Relaxed structures: Fm-3m CeO2(111) on P63/mmc InSe(0001)

1 cell of CeO2(111) on 1 of InSe(0001), with [1-10] along [11-20]; the film is strained by +5.0% and +5.0% in the plane and −5.1% along its normal. The learned potential PET-MAD placed the film on the substrate, for up to three pairs of terminations. DFT then relaxed up to 6 Å on each side of the interface, with the rest of the substrate held and the rest of the film rigid, and the same atoms of each slab alone.

The interface (6 Ce, 6 In, 12 O and 6 Se atoms), relaxed in r2SCAN+rVV10:
30
Lattice="4.0256 0 0 -2.0128 3.4863 0 0 0 56" pbc="T T F"
Se 0.006 2.33 7.563
In 2.019 1.17 8.832
In 2.013 1.162 11.63
Se 0 2.324 12.898
Se 2.013 1.162 16.027
In 0 2.324 17.295
In 0 2.324 20.086
Se 2.013 1.162 21.353
Se 0 2.324 24.482
In 2.013 1.162 25.745
In 2.017 1.158 28.53
Se 0.004 2.32 29.77
O -1.996 3.475 32.398
Ce 0.001 2.317 33.066
O 2.025 1.152 33.801
O 0.009 2.315 35.26
Ce 2.023 1.152 36.009
O -2.004 3.477 36.735
O 2.022 1.152 38.251
Ce -2.004 3.477 38.976
O 0.009 2.314 39.703
O -2.004 3.476 41.223
Ce 0.009 2.314 41.948
O 2.022 1.152 42.675
O 0.01 2.313 44.189
Ce 2.019 1.154 44.911
O -2 3.475 45.649
O 2.025 1.153 47.089
Ce -2.002 3.473 47.845
O 0.013 2.315 48.465

The strained slab of Fm-3m CeO2(111) alone (6 Ce and 12 O atoms), relaxed in r2SCAN+rVV10:
18
Lattice="4.0256 0 0 -2.0128 3.4863 0 0 0 30.24" pbc="T T F"
O -2.003 3.474 7.075
Ce 0.01 2.313 7.723
O 2.022 1.15 8.462
O 0.01 2.312 9.911
Ce 2.022 1.151 10.666
O -2.003 3.475 11.394
O 2.022 1.151 12.909
Ce -2.003 3.475 13.634
O 0.01 2.312 14.361
O -2.003 3.475 15.881
Ce 0.009 2.313 16.606
O 2.022 1.15 17.333
O 0.01 2.312 18.847
Ce 2.019 1.153 19.569
O -2 3.474 20.307
O 2.025 1.151 21.747
Ce -2.001 3.472 22.502
O 0.013 2.313 23.123
